Relaxed point defects in Li3AuAg2Al2Ga4O12 (Cmcm)

Each is one defect in a periodic cell, named by the atoms that it adds and removes. Nearby atoms may have rearranged, and its site needn't be the most stable one. Unless it was free, the lattice is the bulk crystal's, which may come from another functional.

Zn in place of one Ga atom (Ag12Al12Au6Ga23Li18O72Zn, charge -1), loosely relaxed in r2SCAN:
144
Lattice="4.3732 7.5703 0 4.3732 -7.5703 0 0 0 -21.9257" pbc="T T T"
Li 2.932 -5.052 -21.888
Li 4.381 -2.536 -21.892
Li 2.922 0.026 -21.851
Li 5.809 -0.001 -21.882
Li 1.485 2.5 -21.854
Li 4.34 2.505 -21.853
Li 2.935 5.043 -21.881
Li 5.81 5.046 -21.887
Li 4.37 7.562 -21.884
O 4.364 -4.245 -20.62
O 2.983 -1.675 -20.622
O 5.775 -1.676 -20.6
O 1.322 0.82 -20.633
O 4.445 0.756 -20.63
O 7.339 0.851 -20.601
O 5.769 3.387 -20.621
O 2.983 3.462 -20.638
O 4.376 5.858 -20.597
Al 4.379 -5.882 -19.56
Al 4.375 -0.827 -19.559
Al 4.369 4.211 -19.557
Ga 2.907 -3.371 -19.544
Ga 5.857 -3.391 -19.544
Ga 1.477 -0.825 -19.542
Ga 7.28 -0.849 -19.539
Zn 2.911 1.678 -19.499
Ga 5.817 1.671 -19.542
O 2.954 -5.079 -18.587
O 5.789 -0.038 -18.558
O 2.972 5.024 -18.558
O 5.787 5.029 -18.584
O 4.365 -7.517 -18.499
O 5.704 -5.037 -18.544
O 4.381 -2.48 -18.519
O 2.975 -0.117 -18.543
O 4.448 2.627 -18.481
Ag 2.923 -5.04 -16.465
Ag 5.833 -5.041 -16.457
Ag 1.463 -2.508 -16.463
Au 4.375 -2.505 -16.463
Ag 2.926 0.007 -16.457
Au 4.4 2.565 -16.45
Au 4.373 -7.55 -16.448
Ag 5.829 0.009 -16.45
Ag 2.92 5.052 -16.45
O 4.375 -7.512 -14.369
O 4.376 -2.465 -14.376
O 4.373 2.581 -14.367
O 2.968 -5.074 -14.316
O 5.786 -5.073 -14.316
O 2.968 -0.024 -14.317
O 5.784 -0.025 -14.311
O 2.968 5.021 -14.312
O 5.783 5.023 -14.315
Ga 2.91 -3.367 -13.364
Ga 5.84 -3.367 -13.36
Ga 1.468 -0.842 -13.36
Ga 7.283 -0.843 -13.356
Ga 2.911 1.681 -13.358
Ga 5.84 1.682 -13.359
Al 4.376 -5.877 -13.341
Al 4.375 -0.83 -13.341
Al 4.375 4.216 -13.339
O 4.375 -4.24 -12.29
O 2.978 -1.664 -12.288
O 5.769 -1.663 -12.284
O 4.375 0.806 -12.286
O 1.397 0.862 -12.285
O 7.351 0.861 -12.284
O 2.977 3.384 -12.283
O 5.771 3.386 -12.284
O 4.376 5.853 -12.287
Li 2.932 -5.045 -10.98
Li 5.818 -5.046 -10.98
Li 4.374 -2.527 -10.979
Li 0.002 -0.002 -10.978
Li 2.932 0.001 -10.979
Li 5.816 0.001 -10.979
Li 4.374 2.52 -10.978
Li 2.931 5.047 -10.979
Li 5.818 5.047 -10.98
O 4.374 -5.853 -9.635
O 2.98 -3.386 -9.638
O 5.769 -3.385 -9.637
O 1.397 -0.861 -9.637
O 7.353 -0.862 -9.638
O 4.374 -0.806 -9.635
O 2.98 1.661 -9.637
O 5.769 1.663 -9.636
O 4.374 4.24 -9.634
Al 4.374 -4.218 -8.592
Ga 2.909 -1.681 -8.578
Ga 5.839 -1.681 -8.578
Ga 1.467 0.843 -8.577
Al 4.374 0.829 -8.59
Ga 7.281 0.842 -8.579
Ga 2.908 3.366 -8.577
Ga 5.84 3.367 -8.577
Al 4.374 5.875 -8.592
O 2.964 -5.023 -7.611
O 5.782 -5.022 -7.61
O 4.374 -2.582 -7.553
O 2.964 0.024 -7.61
O 5.782 0.025 -7.61
O 4.374 2.465 -7.551
O 2.964 5.071 -7.611
O 5.782 5.072 -7.61
O 4.374 7.512 -7.553
Au 4.362 -2.552 -5.481
Ag 2.916 -0.008 -5.477
Ag 5.829 -0.006 -5.48
Ag 1.456 2.517 -5.478
Au 4.37 2.502 -5.478
Ag 7.289 2.516 -5.48
Ag 2.916 5.039 -5.48
Ag 5.829 5.041 -5.48
Au 4.369 7.55 -5.481
O 2.962 -5.024 -3.366
O 5.784 -5.026 -3.362
O 4.372 -2.583 -3.427
O 2.962 0.024 -3.36
O 5.782 0.022 -3.366
O 4.37 2.463 -3.423
O 2.963 5.068 -3.365
O 5.784 5.069 -3.366
O 4.373 7.511 -3.426
Al 4.374 -4.223 -2.371
Ga 2.907 -1.682 -2.376
Ga 5.84 -1.683 -2.381
Ga 1.466 0.842 -2.375
Al 4.373 0.825 -2.366
Ga 7.278 0.841 -2.381
Ga 2.906 3.365 -2.375
Ga 5.839 3.365 -2.378
Al 4.374 5.872 -2.374
O 4.369 -5.856 -1.347
O 2.98 -3.389 -1.342
O 5.766 -3.385 -1.344
O 1.393 -0.864 -1.343
O 7.355 -0.865 -1.342
O 4.374 -0.811 -1.346
O 2.979 1.66 -1.331
O 5.768 1.661 -1.345
O 4.374 4.242 -1.346

Zn in place of one Ga atom (Ag12Al12Au6Ga23Li18O72Zn, charge +1), loosely relaxed in r2SCAN:
144
Lattice="4.3732 7.5703 0 4.3732 -7.5703 0 0 0 -21.9257" pbc="T T T"
Li 2.942 -5.051 -21.911
Li 4.386 -2.525 -21.91
Li 0.008 0.001 -21.903
Li 2.943 0.023 -21.885
Li 5.813 0.003 -21.905
Li 1.457 2.512 -21.884
Li 4.365 2.512 -21.882
Li 2.945 5.045 -21.904
Li 5.813 5.058 -21.91
O 4.374 -4.239 -20.596
O 2.989 -1.664 -20.595
O 5.781 -1.667 -20.577
O 1.332 0.832 -20.61
O 4.452 0.762 -20.616
O 7.349 0.862 -20.576
O 5.776 3.396 -20.594
O 2.989 3.47 -20.611
O 4.385 5.864 -20.576
Al 4.385 -0.816 -19.552
Al 4.384 -5.871 -19.546
Ga 2.913 -3.365 -19.543
Ga 5.864 -3.379 -19.538
Ga 1.484 -0.819 -19.539
Ga 7.287 -0.839 -19.537
Zn 2.916 1.685 -19.544
Ga 5.825 1.681 -19.539
Al 4.377 4.222 -19.546
O 2.959 -5.066 -18.558
O 5.796 5.038 -18.555
O 4.376 -7.508 -18.481
O 5.721 -5.03 -18.522
O 4.385 -2.469 -18.5
O 2.982 -0.088 -18.526
O 5.797 -0.025 -18.536
O 4.439 2.628 -18.468
O 2.978 5.037 -18.533
Ag 2.925 -5.042 -16.46
Ag 5.826 -5.037 -16.457
Ag 1.458 -2.516 -16.46
Au 4.38 -2.503 -16.465
Ag 2.938 -0.008 -16.459
Au 4.39 2.564 -16.453
Au 4.386 -7.539 -16.45
Ag 5.829 0.009 -16.448
Ag 2.933 5.057 -16.448
O 4.378 -7.509 -14.392
O 4.378 -2.464 -14.402
O 4.374 2.583 -14.39
O 2.967 -5.069 -14.343
O 5.788 -5.067 -14.345
O 2.969 -0.021 -14.346
O 5.787 -0.02 -14.338
O 2.969 5.027 -14.34
O 5.785 5.026 -14.345
Al 4.377 -5.872 -13.352
Ga 2.91 -3.365 -13.366
Ga 5.843 -3.364 -13.363
Ga 1.47 -0.84 -13.363
Al 4.377 -0.825 -13.352
Ga 7.284 -0.84 -13.358
Ga 2.911 1.683 -13.364
Ga 5.842 1.684 -13.36
Al 4.376 4.22 -13.35
O 4.377 -4.239 -12.314
O 2.98 -1.66 -12.315
O 5.77 -1.659 -12.31
O 4.375 0.807 -12.309
O 1.399 0.866 -12.311
O 7.353 0.865 -12.308
O 2.978 3.388 -12.308
O 5.772 3.391 -12.308
O 4.378 5.855 -12.311
Li 2.937 -5.045 -10.964
Li 5.816 -5.046 -10.964
Li 4.376 -2.521 -10.965
Li 0.003 0.003 -10.964
Li 2.937 0.003 -10.964
Li 5.813 0.002 -10.963
Li 4.374 2.526 -10.963
Li 2.936 5.047 -10.963
Li 5.814 5.048 -10.964
O 4.375 -5.852 -9.628
O 2.981 -3.385 -9.63
O 5.771 -3.384 -9.629
O 1.398 -0.86 -9.629
O 7.354 -0.862 -9.63
O 4.374 -0.805 -9.628
O 2.981 1.662 -9.629
O 5.771 1.664 -9.628
O 4.374 4.242 -9.627
Al 4.375 -4.218 -8.583
Ga 2.909 -1.68 -8.571
Ga 5.841 -1.68 -8.571
Ga 1.468 0.844 -8.571
Al 4.374 0.829 -8.582
Ga 7.281 0.843 -8.572
Ga 2.908 3.367 -8.57
Ga 5.841 3.368 -8.571
Al 4.375 5.876 -8.583
O 2.965 -5.023 -7.596
O 5.783 -5.022 -7.594
O 2.965 0.024 -7.595
O 5.783 0.025 -7.595
O 2.965 5.071 -7.596
O 5.783 5.072 -7.595
O 4.375 -2.58 -7.538
O 4.375 2.467 -7.537
O 4.375 7.514 -7.538
Ag 2.921 -5.05 -5.482
Ag 5.827 -5.05 -5.48
Au 4.365 -2.551 -5.482
Ag 2.921 -0.004 -5.48
Ag 5.827 -0.004 -5.481
Au 4.374 2.501 -5.48
Ag 2.921 5.043 -5.481
Ag 5.826 5.044 -5.482
Au 4.373 7.548 -5.482
O 2.969 -5.021 -3.381
O 5.79 -5.022 -3.378
O 4.379 -2.579 -3.44
O 2.969 0.026 -3.377
O 5.788 0.026 -3.38
O 4.377 2.468 -3.436
O 2.969 5.071 -3.38
O 5.789 5.073 -3.382
O 4.379 7.516 -3.438
Al 4.38 -4.218 -2.383
Ga 2.913 -1.678 -2.389
Ga 5.847 -1.678 -2.391
Ga 1.473 0.846 -2.386
Al 4.379 0.829 -2.379
Ga 7.285 0.846 -2.39
Ga 2.912 3.369 -2.385
Ga 5.846 3.37 -2.389
Al 4.38 5.876 -2.385
O 4.377 -5.85 -1.351
O 2.986 -3.384 -1.35
O 5.772 -3.382 -1.351
O 1.401 -0.861 -1.351
O 4.38 -0.806 -1.352
O 5.776 1.666 -1.352
O 4.381 4.246 -1.353
O 7.36 -0.86 -1.349
O 2.986 1.663 -1.342

Zn in place of one Ga atom (Ag12Al12Au6Ga23Li18O72Zn, atomic moments summing to 1 μB), relaxed in r2SCAN:
144
Lattice="4.3732 7.5703 0 4.3732 -7.5703 0 0 0 -21.9257" pbc="T T T"
Li 2.935 -5.055 -21.907
Li 4.379 -2.535 -21.907
Li 2.937 0.029 -21.868
Li 5.804 -0.001 -21.899
Li 1.475 2.502 -21.868
Li 4.347 2.497 -21.868
Li 2.938 5.037 -21.898
Li 5.807 5.047 -21.905
Li 4.375 7.565 -21.899
O 4.365 -4.245 -20.6
O 2.981 -1.673 -20.6
O 5.773 -1.675 -20.581
O 1.323 0.824 -20.613
O 4.444 0.755 -20.619
O 7.34 0.853 -20.582
O 5.767 3.388 -20.6
O 2.98 3.462 -20.618
O 4.376 5.857 -20.58
Al 4.375 -0.824 -19.552
Al 4.375 -5.879 -19.55
Ga 2.905 -3.372 -19.541
Ga 5.855 -3.387 -19.54
Ga 1.476 -0.826 -19.539
Ga 7.279 -0.848 -19.538
Zn 2.908 1.678 -19.516
Ga 5.818 1.672 -19.54
Al 4.368 4.214 -19.549
O 2.95 -5.075 -18.564
O 5.787 5.029 -18.561
O 4.367 -7.516 -18.485
O 5.707 -5.036 -18.525
O 4.378 -2.478 -18.503
O 2.974 -0.105 -18.527
O 5.789 -0.034 -18.542
O 4.437 2.622 -18.47
O 2.969 5.028 -18.54
Ag 2.923 -5.043 -16.461
Ag 5.825 -5.04 -16.455
Ag 1.457 -2.517 -16.46
Au 4.377 -2.507 -16.463
Ag 2.931 -0.006 -16.456
Au 4.393 2.567 -16.452
Au 4.382 -7.546 -16.449
Ag 5.828 0.006 -16.449
Ag 2.924 5.053 -16.448
O 4.376 -7.513 -14.386
O 4.376 -2.467 -14.394
O 4.373 2.58 -14.384
O 2.966 -5.072 -14.335
O 5.787 -5.071 -14.336
O 2.967 -0.023 -14.337
O 5.785 -0.023 -14.33
O 2.967 5.023 -14.332
O 5.784 5.023 -14.336
Ga 2.909 -3.367 -13.364
Ga 5.841 -3.366 -13.361
Ga 1.469 -0.843 -13.361
Ga 7.282 -0.843 -13.357
Ga 2.91 1.681 -13.36
Ga 5.841 1.682 -13.359
Al 4.375 -5.875 -13.349
Al 4.375 -0.828 -13.349
Al 4.375 4.218 -13.347
O 4.376 -4.241 -12.308
O 2.979 -1.663 -12.307
O 5.768 -1.662 -12.303
O 4.375 0.804 -12.303
O 1.397 0.863 -12.303
O 7.352 0.862 -12.303
O 2.977 3.386 -12.301
O 5.771 3.388 -12.303
O 4.376 5.852 -12.305
Li 2.934 -5.046 -10.964
Li 5.816 -5.047 -10.964
Li 4.374 -2.524 -10.965
Li 0.003 0 -10.964
Li 2.935 0 -10.963
Li 5.813 0 -10.963
Li 4.374 2.522 -10.963
Li 2.934 5.045 -10.962
Li 5.816 5.045 -10.964
O 4.375 -5.854 -9.637
O 2.98 -3.386 -9.64
O 5.77 -3.385 -9.639
O 1.398 -0.861 -9.639
O 7.353 -0.863 -9.64
O 4.374 -0.807 -9.637
O 2.98 1.661 -9.638
O 5.77 1.663 -9.638
O 4.374 4.24 -9.636
Al 4.374 -4.219 -8.59
Ga 2.909 -1.682 -8.575
Ga 5.84 -1.681 -8.575
Ga 1.467 0.843 -8.574
Al 4.374 0.828 -8.588
Ga 7.281 0.842 -8.576
Ga 2.908 3.366 -8.574
Ga 5.84 3.366 -8.575
Al 4.374 5.875 -8.59
O 2.965 -5.024 -7.609
O 5.782 -5.022 -7.607
O 4.374 -2.582 -7.55
O 2.965 0.023 -7.608
O 5.783 0.024 -7.608
O 2.965 5.07 -7.609
O 5.783 5.072 -7.608
O 4.374 7.512 -7.551
O 4.374 2.465 -7.549
Au 4.375 -2.544 -5.481
Ag 2.917 -0.008 -5.478
Ag 5.828 -0.007 -5.48
Ag 1.456 2.518 -5.478
Au 4.37 2.502 -5.479
Ag 7.289 2.516 -5.48
Ag 2.916 5.04 -5.48
Ag 5.828 5.042 -5.48
Au 4.369 7.548 -5.482
O 2.962 -5.025 -3.366
O 5.784 -5.027 -3.363
O 4.372 -2.585 -3.427
O 2.962 0.022 -3.361
O 5.781 0.021 -3.367
O 4.371 2.463 -3.423
O 2.963 5.067 -3.367
O 5.784 5.068 -3.367
O 4.373 7.51 -3.427
Al 4.374 -4.224 -2.373
Ga 2.906 -1.683 -2.38
Ga 5.84 -1.683 -2.385
Ga 1.466 0.84 -2.377
Al 4.373 0.824 -2.37
Ga 7.278 0.84 -2.385
Ga 2.906 3.365 -2.378
Ga 5.839 3.364 -2.382
Al 4.373 5.872 -2.377
O 4.369 -5.857 -1.343
O 2.98 -3.389 -1.338
O 5.766 -3.386 -1.341
O 1.393 -0.866 -1.341
O 7.353 -0.865 -1.341
O 4.374 -0.812 -1.343
O 2.98 1.659 -1.329
O 5.769 1.661 -1.341
O 4.374 4.241 -1.344
